Relaxed surfaces of Sr2VCuO6 (Fm-3m)

Miller indices refer to the conventional cell with roughly a = 7.7 Å. A slab's termination, or an adsorbate's site, needn't be the most stable one. Unless it was free, the lattice is the bulk crystal's, which may come from another functional.

A (210) slab (12 Cu, 72 O, 24 Sr and 12 V atoms), relaxed in r2SCAN with the first 48 atoms held:
120
Lattice="9.4074 0 0 3.1358 14.0238 0 0 0 25.7053" pbc="T T F"
Sr 9.407 2.104 11.135
O 3.094 5.591 11.112
Sr 7.84 5.61 11.135
Sr 6.272 9.115 11.135
Sr 4.704 12.621 11.135
O 9.366 12.603 11.112
O 4.746 2.122 11.158
O 11.017 9.134 11.158
O 10.212 4.567 11.948
O 7.077 11.579 11.948
O 2.331 1.042 12.04
O 7.035 1.099 11.994
V 6.272 2.805 11.994
O 5.509 4.511 11.994
Cu 4.704 6.311 11.994
O 3.899 8.11 11.994
O 8.603 8.054 12.04
V 3.136 9.817 11.994
O 11.78 11.523 11.994
Cu 10.975 13.323 11.994
O 7.798 3.487 12.83
O 4.662 10.499 12.83
O 0.042 0.019 12.876
Sr 4.704 0 12.853
Sr 3.136 3.506 12.853
Sr 1.568 7.012 12.853
O 6.313 7.031 12.876
Sr 9.407 10.518 12.853
V 1.568 0.701 13.711
O 0.805 2.407 13.711
O 5.509 2.464 13.666
Cu 9.407 4.207 13.711
O 8.603 6.007 13.711
V 7.84 7.713 13.711
O 7.077 9.419 13.711
O 2.373 9.475 13.666
Cu 6.272 11.219 13.711
O 5.467 13.019 13.711
O 3.899 5.951 13.757
O 10.17 12.963 13.757
O 3.094 1.384 14.547
O 9.366 8.396 14.547
Sr 7.84 1.402 14.57
O 1.61 4.927 14.593
Sr 6.272 4.908 14.57
Sr 4.704 8.414 14.57
Sr 3.136 11.92 14.57
O 7.881 11.939 14.593
O 8.177 4.309 7.078
O 5.041 11.321 7.078
O 5.502 5.648 7.688
O 11.774 12.66 7.688
Sr 9.602 6.254 7.792
Sr 6.466 13.266 7.791
O 8.173 1.401 8.226
O 5.038 8.413 8.226
Cu 8.064 3.33 8.514
Cu 4.928 10.342 8.513
O 3.994 1.574 8.63
V 5.954 6.977 8.561
O 10.265 8.586 8.63
V 12.226 13.989 8.561
O 1.356 0.184 8.732
O 2.315 5.317 8.692
O 7.628 7.196 8.731
O 8.587 12.329 8.692
Sr 4.585 4.005 9.353
Sr 10.857 11.017 9.353
O 9.402 4.272 9.503
O 6.266 11.284 9.503
Sr 6.114 0.655 9.609
Sr 2.979 7.667 9.609
Cu 3.112 1.334 10.218
O 6.996 3.132 10.193
V 1.639 4.74 10.183
O 5.508 6.612 10.213
Cu 9.384 8.346 10.218
O 3.86 10.143 10.193
V 7.911 11.752 10.183
O 11.78 13.624 10.213
O 2.29 3.108 10.25
O 10.037 6.651 10.31
O 8.562 10.12 10.25
O 6.902 13.663 10.31
O 4.074 3.867 15.396
O 10.346 10.878 15.396
O 0.843 0.374 15.512
O 5.549 0.398 15.455
Cu 4.727 2.172 15.488
O 8.603 3.906 15.493
V 3.065 5.778 15.523
O 2.414 7.41 15.455
O 7.115 7.386 15.512
Cu 10.999 9.184 15.488
O 5.467 10.918 15.493
V 9.336 12.79 15.523
Sr 1.725 2.851 16.096
Sr 7.997 9.863 16.096
O 4.709 6.246 16.202
O 10.98 13.257 16.202
Sr 9.526 6.513 16.353
Sr 6.39 13.525 16.353
O 6.483 3.322 16.974
O 2.389 5.201 17.014
O 3.348 10.334 16.974
O 8.66 12.213 17.014
O 3.846 1.932 17.075
V 8.157 3.541 17.144
O 10.118 8.944 17.075
V 5.021 10.553 17.144
Cu 9.183 0.176 17.192
Cu 6.048 7.188 17.192
O 9.074 2.105 17.479
O 5.938 9.117 17.479
Sr 4.509 4.263 17.914
Sr 10.781 11.275 17.914
O 8.609 4.87 18.017
O 5.473 11.882 18.017
O 5.934 6.209 18.627
O 12.206 13.221 18.628

A (210) slab (12 Cu, 72 O, 24 Sr and 12 V atoms), relaxed in r2SCAN with the first 60 atoms held:
120
Lattice="9.4074 0 0 3.1358 14.0238 0 0 0 26.4953" pbc="T T F"
O 5.509 6.671 11.043
O 11.78 13.683 11.043
Cu 3.136 1.402 11.089
O 7.035 3.146 11.135
O 2.331 3.202 11.089
V 1.568 4.908 11.089
O 10.212 6.615 11.089
Cu 9.407 8.414 11.089
O 3.899 10.158 11.135
O 8.603 10.214 11.089
V 7.84 11.92 11.089
O 7.077 13.626 11.089
Sr 9.407 2.104 11.948
O 3.094 5.591 11.925
Sr 7.84 5.61 11.948
Sr 6.272 9.115 11.948
Sr 4.704 12.621 11.948
O 9.366 12.603 11.925
O 4.746 2.122 11.971
O 11.017 9.134 11.971
O 7.035 1.099 12.807
V 6.272 2.805 12.807
O 5.509 4.511 12.807
O 10.212 4.567 12.761
Cu 4.704 6.311 12.807
O 3.899 8.11 12.807
V 3.136 9.817 12.807
O 11.78 11.523 12.807
O 7.077 11.579 12.761
Cu 10.975 13.323 12.807
O 2.331 1.042 12.853
O 8.603 8.054 12.853
O 7.798 3.487 13.643
O 4.662 10.499 13.643
O 0.042 0.019 13.689
Sr 4.704 0 13.666
Sr 3.136 3.506 13.666
Sr 1.568 7.012 13.666
O 6.313 7.031 13.689
Sr 9.407 10.518 13.666
V 1.568 0.701 14.524
O 0.805 2.407 14.524
O 5.509 2.464 14.479
Cu 9.407 4.207 14.524
O 8.603 6.007 14.524
V 7.84 7.713 14.524
O 7.077 9.419 14.524
O 2.373 9.475 14.479
Cu 6.272 11.219 14.524
O 5.467 13.019 14.524
O 3.899 5.951 14.57
O 10.17 12.963 14.57
O 3.094 1.384 15.36
Sr 7.84 1.402 15.383
O 1.61 4.927 15.406
Sr 6.272 4.908 15.383
Sr 4.704 8.414 15.383
O 9.366 8.396 15.36
Sr 3.136 11.92 15.383
O 7.881 11.939 15.406
O 0.894 0.418 7.822
O 7.166 7.43 7.822
O 4.73 6.333 8.538
O 11.002 13.345 8.539
Sr 1.627 2.665 8.768
Sr 9.258 6.425 8.768
Sr 7.899 9.677 8.768
Sr 6.122 13.437 8.768
V 9.206 0.109 9.119
O 7.033 5.104 9.144
V 6.07 7.12 9.119
O 3.897 12.115 9.143
O 3.923 1.75 9.287
O 8.553 1.789 9.266
O 5.418 8.8 9.266
O 10.195 8.762 9.287
O 2.211 5.195 9.427
O 8.483 12.207 9.427
Cu 7.829 3.547 9.493
Cu 4.693 10.558 9.493
O 9.446 4.219 10.147
O 6.31 11.231 10.147
Sr 4.682 4.295 10.247
Sr 10.954 11.307 10.246
O 1.524 0.672 10.314
Sr 6.235 0.65 10.271
Sr 3.099 7.662 10.271
O 7.796 7.684 10.315
O 5.472 0.332 16.304
O 0.897 0.454 16.284
Cu 4.721 2.112 16.271
O 3.893 3.858 16.303
O 2.336 7.345 16.304
O 7.169 7.466 16.284
Cu 10.992 9.124 16.271
O 10.164 10.87 16.303
V 3.185 5.639 16.509
V 9.457 12.652 16.509
O 8.676 3.85 16.576
O 5.541 10.861 16.576
Sr 1.672 2.906 16.88
Sr 9.543 6.321 16.894
Sr 7.944 9.918 16.88
Sr 6.408 13.332 16.894
O 4.698 6.318 17.093
O 10.969 13.33 17.093
O 6.323 2.837 17.32
O 3.187 9.849 17.32
O 2.242 5.211 17.852
O 8.514 12.223 17.852
V 7.787 3.297 17.966
V 4.652 10.309 17.966
Cu 9.238 0.064 18.075
Cu 6.101 7.076 18.075
O 7.374 5.649 18.226
O 4.239 12.661 18.225
O 8.686 1.911 18.418
O 5.549 8.923 18.419
O 7.578 4.611 19.223
O 4.443 11.623 19.223

A (110) slab (8 Cu, 48 O, 16 Sr and 8 V atoms), relaxed in r2SCAN:
80
Lattice="9.4074 0 0 -3.1358 8.8694 0 0 0 26.1903" pbc="T T F"
O 5.48 1.096 7.727
O 7.063 3.338 7.727
O -0.791 5.531 7.727
O 0.791 7.773 7.727
V 4.704 0 8.69
V -1.568 4.435 8.69
O 3.111 1.13 8.981
O 0.025 3.305 8.981
O 6.247 5.565 8.981
O 3.161 7.739 8.981
Sr 7.696 1.212 9.077
Sr 4.847 3.222 9.077
Sr 1.425 5.647 9.077
Sr -1.425 7.657 9.077
Cu 1.568 2.217 9.206
Cu 4.704 6.652 9.206
O 0.66 0.927 10.144
O 2.476 3.508 10.144
O 3.796 5.362 10.144
O 5.612 7.942 10.144
O 5.47 1.079 10.438
O 7.073 3.355 10.438
O -0.801 5.514 10.438
O 0.801 7.79 10.438
Sr 3.208 1.057 11.642
Sr -0.073 3.377 11.642
Sr 6.344 5.492 11.642
Sr 3.063 7.812 11.642
O 7.888 1.077 11.745
Cu 6.272 2.217 11.739
O 4.655 3.357 11.745
O 1.616 5.512 11.745
Cu 0 6.652 11.739
O -1.616 7.792 11.745
V 0 0 11.811
V 3.136 4.435 11.811
O 0.788 1.109 12.913
O 2.348 3.326 12.913
O 3.924 5.544 12.913
O 5.484 7.76 12.913
O 5.492 1.109 13.278
O 7.052 3.326 13.278
O -0.78 5.544 13.278
O 0.78 7.761 13.278
V 4.704 0 14.38
O 3.184 1.078 14.445
O -0.049 3.357 14.445
V -1.568 4.435 14.38
O 6.32 5.512 14.445
O 3.087 7.792 14.445
Sr 7.912 1.057 14.549
Cu 1.568 2.217 14.451
Sr 4.631 3.378 14.549
Sr 1.641 5.492 14.548
Cu 4.704 6.652 14.451
Sr -1.641 7.812 14.548
O 0.767 1.079 15.752
O 2.369 3.355 15.752
O 3.903 5.514 15.752
O 5.505 7.79 15.752
O 5.364 0.927 16.046
O 7.179 3.508 16.046
O -0.908 5.362 16.046
O 0.908 7.942 16.046
Cu 6.272 2.217 16.984
Cu 0 6.652 16.984
Sr 2.993 1.212 17.113
Sr 0.143 3.223 17.113
Sr 6.128 5.647 17.113
Sr 3.279 7.657 17.113
O 7.815 1.13 17.21
O 4.729 3.305 17.21
O 1.543 5.565 17.21
O -1.543 7.739 17.21
V 0 0 17.5
V 3.136 4.435 17.5
O 0.777 1.096 18.463
O 2.359 3.338 18.463
O 3.912 5.531 18.463
O 5.495 7.773 18.463

A (111) slab (8 Cu, 48 O, 16 Sr and 8 V atoms), relaxed in r2SCAN:
80
Lattice="5.4314 0 0 0 9.4074 0 0 0 33.1389" pbc="T T F"
Cu 0 3.126 8.228
O 1.454 2.203 8.529
O 3.977 2.203 8.529
O 0 4.834 8.599
Sr 0 9.369 8.831
O 2.716 0.057 8.943
Sr 2.716 4.85 8.924
O 1.305 7.051 8.871
O 4.126 7.051 8.871
V 0 6.441 9.762
V 2.716 1.436 9.928
O 2.716 3.176 10.819
O 1.354 0.915 10.971
O 4.078 0.915 10.971
O 1.32 5.482 11
O 4.112 5.482 11
Sr 2.716 7.764 11.027
O 0 7.864 10.973
Sr 0 3.223 11.198
Cu 2.716 4.69 12.073
Cu 0 0.014 12.157
Sr 0 6.284 13.157
O 1.402 8.611 13.227
O 4.029 8.611 13.227
O 0 1.582 13.316
Sr 2.716 1.558 13.29
O 1.328 3.851 13.277
O 4.104 3.851 13.277
O 2.716 6.305 13.29
V 0 3.163 14.375
V 2.716 7.804 14.361
Sr 0 0.007 15.448
O 0 4.689 15.387
Sr 2.716 4.693 15.446
O 1.394 7.106 15.418
O 4.037 7.106 15.418
O 2.716 9.39 15.413
O 1.321 2.391 15.481
O 4.11 2.391 15.481
Cu 2.716 1.56 16.577
Cu 0 6.28 16.562
O 1.322 0.733 17.721
O 4.11 0.733 17.721
Sr 0 3.147 17.693
O 1.394 5.449 17.657
O 4.037 5.449 17.657
Sr 2.716 7.833 17.691
O 0 7.857 17.726
O 2.716 3.151 17.752
V 0 0.036 18.777
V 2.716 4.677 18.764
O 0 1.535 19.848
Sr 0 6.282 19.848
O 2.716 6.257 19.822
O 1.388 3.988 19.862
O 4.043 3.988 19.862
O 1.314 8.636 19.912
O 4.118 8.636 19.912
Sr 2.716 1.555 19.982
Cu 2.716 7.825 20.982
Cu 0 3.15 21.066
Sr 2.716 4.617 21.941
Sr 0 0.075 22.112
O 1.396 2.358 22.139
O 4.035 2.358 22.139
O 1.362 6.924 22.168
O 4.07 6.924 22.168
O 2.716 9.383 22.166
O 0 4.663 22.32
V 0 6.403 23.211
V 2.716 1.399 23.376
Sr 0 2.989 24.215
O 0 7.783 24.196
O 1.41 0.788 24.268
O 4.021 0.788 24.268
Sr 2.716 7.878 24.308
O 2.716 3.005 24.54
O 1.262 5.636 24.61
O 4.17 5.636 24.61
Cu 2.716 4.713 24.911

A (331) slab (6 Cu, 36 O, 12 Sr and 6 V atoms, net moment 0.8 μB), relaxed in r2SCAN with the first 24 atoms held:
60
Lattice="5.4314 0 0 2.7157 11.8374 0 0 0 25.9731" pbc="T T F"
O 2.716 2.542 11.177
Sr 5.431 2.492 11.189
O 4.11 8.419 11.224
O 6.753 8.419 11.224
Cu 2.716 0.623 11.63
O 1.394 4.664 12.035
O 4.037 4.664 12.035
O 5.431 10.542 12.082
Sr 2.716 10.591 12.07
V 5.431 8.722 12.511
O 5.431 6.903 12.939
O 1.322 0.943 12.987
O 4.11 0.943 12.987
Sr 2.716 6.853 12.951
Cu 5.431 4.984 13.392
Sr 2.716 3.115 13.832
O 5.431 3.065 13.844
O 4.11 9.026 13.797
O 6.753 9.026 13.797
V 5.431 1.246 14.273
O 1.394 5.304 14.749
O 4.037 5.304 14.749
Sr 5.431 11.214 14.713
O 2.716 11.264 14.702
O 6.234 11.761 7.591
O 5.685 1.688 7.786
O 3.153 10.624 8.295
V 4.965 0.16 8.4
Cu 5.305 3.399 8.408
Sr 2.523 1.964 8.706
O 4.079 7.919 8.808
O 6.813 8.053 8.818
Sr 5.29 10.037 9.257
O 1.261 4.029 9.423
O 3.927 4.056 9.358
O 4.343 0.375 10.042
Cu 2.748 8.167 9.952
Sr 5.429 6.231 10.147
O 1.502 0.344 10.332
O 2.678 6.108 10.406
V 2.71 4.471 10.806
Cu 2.712 9.351 15.128
O 1.339 1.454 15.503
Sr 5.473 7.338 15.484
O 4.134 1.549 15.721
O 2.85 7.616 15.752
V 2.82 5.538 16.261
O 2.858 3.766 16.503
Sr 5.538 3.882 16.476
O 6.46 9.59 16.59
Cu 2.72 1.951 16.982
O 1.448 5.973 17.244
Sr 0.119 0.252 17.348
O 4.06 6.016 17.337
O 3.016 0.131 17.785
O 3.935 9.865 17.751
V 5.596 10.237 17.945
O 1.278 2.257 18.012
Sr 2.547 7.921 18.195
O 6.323 9.537 19.265

A (111) slab (16 Cu, 96 O, 32 Sr and 16 V atoms, net moment 4 μB), relaxed in r2SCAN:
160
Lattice="9.4074 0 0 0 10.8628 0 0 0 33.1389" pbc="T T F"
Cu 2.935 0.072 8.192
Cu 2.99 5.554 8.191
O 2.075 7.022 8.245
O 1.823 9.615 8.366
O 2.394 1.726 8.462
O 1.998 4.175 8.702
O 4.67 5.383 8.706
O 6.822 1.336 8.779
O 7.007 4.16 8.845
Sr 9.234 5.537 8.757
O 9.334 8.093 8.786
O 4.599 10.731 8.791
Sr 9.131 10.815 8.777
O 9.353 2.573 8.88
Sr 4.664 2.772 8.948
O 6.885 6.754 8.885
Sr 4.835 8.168 8.881
O 6.921 9.596 8.93
V 6.257 0.091 9.742
V 1.314 2.715 9.829
V 6.334 5.399 9.755
V 1.297 8.159 9.882
O 2.981 8.293 10.404
O 0.947 1.234 10.823
O 0.901 6.689 10.827
O 3.082 2.804 10.924
O 7.735 0.117 10.954
O 5.359 1.295 10.989
Sr 7.7 2.74 11.007
O 0.661 3.926 10.997
O 5.464 4.109 10.999
O 7.75 5.511 10.974
Sr 7.649 8.164 11.009
O 0.652 9.4 10.969
O 5.309 6.811 11.06
O 5.431 9.429 11.124
Sr 3.151 5.402 11.167
Sr 3.163 10.829 11.169
Cu 9.352 0.014 12.104
Cu 4.632 2.725 12.087
Cu 9.358 5.432 12.121
Cu 4.585 8.14 12.115
O 8.657 1.495 13.157
Sr 1.541 2.714 13.19
Sr 6.227 5.45 13.164
O 3.745 6.834 13.203
O 8.68 6.905 13.188
O 3.841 9.49 13.208
Sr 6.212 10.857 13.152
O 3.801 1.334 13.269
O 6.286 2.672 13.277
O 3.901 4.145 13.276
O 8.486 4.124 13.258
O 1.562 5.366 13.277
Sr 1.514 8.16 13.299
O 8.502 9.548 13.265
O 1.552 10.816 13.267
O 6.348 8.052 13.406
V 7.798 2.717 14.32
V 7.798 8.166 14.342
V 3.099 0.031 14.388
V 3.114 5.41 14.384
O 4.659 0.014 15.346
Sr 9.374 0 15.445
O 2.333 1.279 15.449
O 7.142 1.35 15.367
Sr 4.703 2.711 15.421
O 9.389 2.782 15.357
O 2.457 4.087 15.447
Sr 9.384 5.44 15.433
O 4.683 5.528 15.356
O 0.015 8.184 15.403
Sr 4.666 8.162 15.411
O 2.417 9.51 15.439
O 7.019 3.979 15.457
O 2.341 6.716 15.472
O 7.21 6.762 15.467
O 7.065 9.42 15.475
Cu 6.269 -0.001 16.541
Cu 6.288 5.433 16.539
Cu 1.527 2.719 16.571
Cu 1.545 8.154 16.569
O 0.604 1.391 17.643
O 5.474 1.436 17.638
O 0.749 9.595 17.635
Sr 7.838 2.712 17.677
O 5.358 4.066 17.663
O 0.795 4.173 17.653
Sr 3.112 5.441 17.689
O 0.673 6.803 17.743
O 5.481 6.874 17.661
Sr 7.848 8.153 17.665
O 5.397 9.505 17.671
O 7.799 10.831 17.707
Sr 3.148 10.853 17.699
O 3.132 2.624 17.754
O 7.833 5.37 17.753
O 3.155 8.138 17.764
V 4.7 2.742 18.726
V 4.716 8.122 18.722
V 0.016 5.436 18.79
V 0.017 10.849 18.768
O 1.467 0.101 19.704
O 6.252 2.787 19.832
O 3.914 4.008 19.834
O 1.528 5.48 19.833
O 4.013 6.818 19.841
O 6.263 8.199 19.843
O 8.72 9.468 19.845
Sr 6.301 10.855 19.811
O 8.541 1.247 19.922
O 4.069 1.318 19.907
Sr 1.588 2.703 19.946
O 8.736 4.029 19.852
Sr 6.274 5.439 19.92
O 3.973 9.526 19.902
O 8.565 6.658 19.953
Sr 1.603 8.159 19.958
Cu 3.23 0.012 20.995
Cu 7.863 2.721 20.989
Cu 3.182 5.428 21.023
Cu 7.87 8.138 21.006
Sr 4.664 2.751 21.943
Sr 4.652 8.187 21.941
O 2.505 1.341 22.05
O 2.384 9.587 21.986
O 0.064 2.641 22.136
O 2.351 4.044 22.111
O 7.154 4.226 22.113
Sr 0.115 5.413 22.103
O 2.455 6.858 22.121
O 7.162 9.615 22.14
Sr 0.166 10.851 22.101
O 4.732 5.349 22.186
O 0.08 8.036 22.156
O 6.913 1.463 22.283
O 6.868 6.918 22.287
O 4.833 10.723 22.706
V 6.518 10.857 23.228
V 6.5 5.438 23.281
V 1.48 2.753 23.355
V 1.558 8.062 23.368
O 0.929 1.399 24.225
Sr 3.151 5.38 24.162
O 7.869 5.58 24.23
O 0.894 9.419 24.18
Sr 2.979 10.847 24.229
O 7.887 0.06 24.324
O 0.807 3.993 24.265
O 0.992 6.817 24.331
Sr 8.091 8.201 24.333
O 3.216 8.285 24.319
Sr 7.988 2.616 24.353
O 3.144 2.769 24.404
O 5.817 3.977 24.408
O 5.42 6.426 24.648
O 5.992 9.4 24.744
O 5.739 1.13 24.865
Cu 4.825 2.598 24.919
Cu 4.879 8.081 24.918
